Relaxed crystal structures

Ca2NbO4 (Pbam), relaxed in r2SCAN:
{"group": "Pbam", "cell": {"a": 5.72, "b": 9.598, "c": 3.276}, "sites": [["Ca", "4g", 0.0725, 0.322, 0], ["Nb", "2b", 0, 0, 0.5], ["O", "4g", 0.2316, 0.0474, 0], ["O", "4h", 0.1303, 0.8093, 0.5]]}
